Relaxed crystal structures

W2N (P63/mmc), relaxed in r2SCAN:
{"group": "P6_3/mmc", "cell": {"a": 2.85, "c": 10.33}, "sites": [["W", "4f", "1/3", "2/3", 0.6118], ["N", "2c", "1/3", "2/3", 0.25]]}

MoNi8 (I4/mmm), relaxed in r2SCAN:
{"group": "I4/mmm", "cell": {"a": 7.48, "c": 3.516}, "sites": [["Mo", "2a", 0, 0, 0], ["Ni", "8h", 0.3329, 0.3329, 0], ["Ni", "8i", 0.3346, 0, 0]]}

MoNi8 (I4/mmm), relaxed in PBEsol:
{"group": "I4/mmm", "cell": {"a": 7.435, "c": 3.524}, "sites": [["Mo", "2a", 0, 0, 0], ["Ni", "8h", 0.3327, 0.3327, 0], ["Ni", "8i", 0.3341, 0, 0]]}

Hf2Zn3 (Cmcm), relaxed in r2SCAN:
{"group": "Cmcm", "cell": {"a": 3.201, "b": 25.598, "c": 4.194}, "sites": [["Hf", "4c", 0, 0.0732, 0.25], ["Hf", "4c", 0, 0.7845, 0.25], ["Zn", "4c", 0, 0.3804, 0.25], ["Zn", "4c", 0, 0.4762, 0.25], ["Zn", "4c", 0, 0.6722, 0.25]]}

Hf2Zn3 (I4/mmm), relaxed in r2SCAN:
{"group": "I4/mmm", "cell": {"a": 3.005, "c": 18.74}, "sites": [["Hf", "4e", 0, 0, 0.3969], ["Zn", "2a", 0, 0, 0], ["Zn", "4e", 0, 0, 0.2088]]}

Rh4Cu (R-3m), relaxed in r2SCAN:
{"group": "R-3m", "cell": {"a": 2.678, "c": 32.302}, "sites": [["Rh", "6c", 0, 0, 0.2005], ["Rh", "6c", 0, 0, 0.3986], ["Cu", "3a", 0, 0, 0]]}
